Relaxed structures: Pm-3m FeCo(110) on Fm-3m Li2O(111)

4 cells of FeCo(110) on 5 of Li2O(111), with [001] along [1-21]; the film is strained by +0.9% and −1.1% in the plane and +0.1% along its normal. The learned potential PET-MAD placed the film on the substrate, for up to three pairs of terminations. DFT then relaxed up to 6 Å on each side of the interface, with the rest of the substrate held and the rest of the film rigid, and the same atoms of each slab alone.

The interface (24 Co, 24 Fe, 70 Li and 35 O atoms), relaxed in r2SCAN+rVV10:
153
Lattice="0 5.5906 0 -8.0693 -2.7953 0 0 0 43.2" pbc="T T F"
Li -8.067 -0.934 6.909
Li -4.84 -0.934 6.909
Li -6.454 1.861 6.909
Li -3.226 1.861 6.909
Li -1.612 4.657 6.909
O -6.453 -0.001 7.536
O -3.225 -0.001 7.536
O -8.067 2.794 7.536
O -4.839 2.794 7.536
O -1.611 2.794 7.536
Li -6.451 -1.863 8.195
Li -8.065 0.932 8.195
Li -4.837 0.932 8.195
Li -1.61 0.932 8.195
Li -3.223 3.727 8.195
Li -6.455 -0.002 9.507
Li -3.227 -0.002 9.507
Li -4.841 2.793 9.507
Li -1.614 2.793 9.507
Li 0 5.588 9.507
O -6.451 -1.864 10.164
O -8.065 0.931 10.164
O -4.837 0.931 10.164
O -1.609 0.931 10.164
O -3.223 3.727 10.164
Li -8.068 -0.934 10.81
Li -4.841 -0.934 10.81
Li -6.454 1.862 10.81
Li -3.227 1.862 10.81
Li -1.613 4.657 10.81
Li -6.455 -1.863 12.116
Li -4.842 0.932 12.116
Li -1.614 0.932 12.116
Li -3.228 3.727 12.116
Li 0 3.727 12.116
O -4.842 -0.932 12.775
O -6.455 1.863 12.775
O -3.228 1.864 12.775
O 0 1.864 12.775
O -1.614 4.659 12.775
Li -6.455 0 13.434
Li -3.228 0 13.434
Li 0 0 13.434
Li -4.842 2.795 13.434
Li -1.614 2.795 13.434
Li -4.842 -0.932 14.751
Li -6.455 1.863 14.751
Li -3.228 1.864 14.751
Li 0 1.864 14.751
Li -1.614 4.659 14.751
O -6.455 0 15.41
O -3.228 0 15.41
O 0 0 15.41
O -4.842 2.795 15.41
O -1.614 2.795 15.41
Li -6.455 -1.863 16.069
Li -4.842 0.932 16.069
Li -1.614 0.932 16.069
Li -3.228 3.727 16.069
Li 0 3.727 16.069
Li -6.455 0 17.387
Li -3.228 0 17.387
Li 0 0 17.387
Li -4.842 2.795 17.387
Li -1.614 2.795 17.387
O -6.455 -1.863 18.046
O -4.842 0.932 18.046
O -1.614 0.932 18.046
O -3.228 3.727 18.046
O 0 3.727 18.046
Li -4.842 -0.932 18.704
Li -6.455 1.863 18.704
Li -3.228 1.864 18.704
Li 0 1.864 18.704
Li -1.614 4.659 18.704
Li -6.455 -1.864 20.016
Li -4.841 0.934 20.018
Li -1.615 0.934 20.017
Li -3.226 3.729 20.016
Li 0 3.73 20.017
O -4.84 -0.934 20.672
O -6.455 1.872 20.678
O -3.229 1.867 20.676
O -0.001 1.861 20.671
O -1.612 4.663 20.675
Li -6.456 0 21.317
Li -3.233 0.001 21.326
Li -0.007 0.006 21.329
Li -4.834 2.801 21.33
Li -1.607 2.797 21.325
Li -8.061 -0.926 22.666
Li -4.849 -0.925 22.665
Li -6.455 1.87 22.652
Li -3.221 1.866 22.664
Li -1.618 4.661 22.665
O -6.455 0.012 23.253
O -3.24 0.007 23.286
O -0.012 0 23.342
O -4.827 2.794 23.344
O -1.599 2.803 23.286
Li -8.044 0.947 23.942
Li -4.866 0.946 23.941
Li -6.455 -1.865 24.002
Li -1.622 0.944 23.965
Li -3.217 3.739 23.965
Fe -4.481 2.599 26.287
Fe -0.362 5.394 26.291
Fe -4.426 -0.242 26.391
Fe -0.416 2.552 26.39
Co -6.455 1.147 26.486
Co -2.421 1.179 26.513
Co -2.42 3.974 26.513
Co -6.456 -1.584 26.579
Fe -6.458 -0.2 28.418
Fe -2.418 -0.215 28.393
Co -4.441 1.188 28.4
Co -0.412 1.176 28.413
Fe -6.458 2.567 28.391
Fe -2.43 2.581 28.392
Co -4.436 3.971 28.413
Co -0.406 3.983 28.401
Co -6.455 -1.614 30.423
Fe -4.436 -0.214 30.399
Co -6.454 1.185 30.429
Co -2.42 1.183 30.422
Fe -4.437 2.58 30.403
Fe -0.405 2.581 30.4
Co -2.42 3.978 30.422
Fe -0.403 5.375 30.403
Fe -6.46 -0.214 32.413
Fe -2.426 -0.214 32.413
Co -4.443 1.183 32.413
Co -0.408 1.183 32.413
Fe -6.46 2.581 32.413
Fe -2.426 2.581 32.413
Co -4.443 3.979 32.413
Co -0.408 3.979 32.413
Co -6.46 -1.612 34.415
Fe -4.443 -0.214 34.415
Co -6.46 1.184 34.415
Co -2.426 1.184 34.415
Fe -4.443 2.581 34.415
Fe -0.408 2.581 34.415
Co -2.426 3.979 34.415
Fe -0.408 5.377 34.415
Fe -6.46 -0.214 36.418
Fe -2.426 -0.214 36.418
Co -4.443 1.183 36.418
Co -0.408 1.183 36.418
Fe -6.46 2.581 36.418
Fe -2.426 2.581 36.418
Co -4.443 3.979 36.418
Co -0.408 3.979 36.418

The strained slab of Pm-3m FeCo(110) alone (24 Co and 24 Fe atoms), relaxed in r2SCAN+rVV10:
48
Lattice="0 5.5906 0 -8.0693 -2.7953 0 0 0 23.04" pbc="T T F"
Fe -4.442 -0.15 6.501
Fe -4.442 2.645 6.501
Fe -0.408 2.645 6.501
Fe -0.408 5.44 6.501
Co -6.459 -1.548 6.583
Co -6.459 1.247 6.583
Co -2.425 1.247 6.583
Co -2.425 4.043 6.583
Fe -6.458 -0.15 8.494
Fe -2.424 -0.15 8.494
Co -4.441 1.247 8.515
Co -0.406 1.247 8.515
Fe -6.458 2.645 8.494
Fe -2.424 2.645 8.494
Co -4.441 4.043 8.515
Co -0.406 4.043 8.515
Co -6.461 -1.548 10.522
Fe -4.443 -0.15 10.517
Co -6.461 1.247 10.522
Co -2.426 1.247 10.522
Fe -4.443 2.645 10.517
Fe -0.408 2.645 10.517
Co -2.426 4.043 10.522
Fe -0.408 5.44 10.517
Fe -6.46 -0.15 12.521
Fe -2.425 -0.15 12.521
Co -4.443 1.247 12.521
Co -0.408 1.247 12.521
Fe -6.46 2.645 12.521
Fe -2.425 2.645 12.521
Co -4.443 4.043 12.521
Co -0.408 4.043 12.521
Co -6.46 -1.548 14.524
Fe -4.443 -0.15 14.524
Co -6.46 1.247 14.524
Co -2.425 1.247 14.524
Fe -4.443 2.645 14.524
Fe -0.408 2.645 14.524
Co -2.425 4.043 14.524
Fe -0.408 5.44 14.524
Fe -6.46 -0.15 16.527
Fe -2.425 -0.15 16.527
Co -4.443 1.247 16.527
Co -0.408 1.247 16.527
Fe -6.46 2.645 16.527
Fe -2.425 2.645 16.527
Co -4.443 4.043 16.527
Co -0.408 4.043 16.527
